Relaxed surfaces of CaGe (I41/amd)

Miller indices refer to the conventional cell with roughly a = 4.3 Å, c = 21.3 Å. A slab's termination, or an adsorbate's site, needn't be the most stable one. Unless it was free, the lattice is the bulk crystal's, which may come from another functional.

A (001) slab (4 Ca and 4 Ge atoms), relaxed in r2SCAN:
8
Lattice="4.2973 0 0 0 4.2973 0 0 0 23.2672" pbc="T T F"
Ca 0 2.149 7.563
Ge 2.149 0 8.138
Ge 2.149 2.149 9.731
Ca 0 0 10.4
Ca 2.149 2.149 12.867
Ge 0 0 13.536
Ge 2.149 0 15.13
Ca 0 2.149 15.704
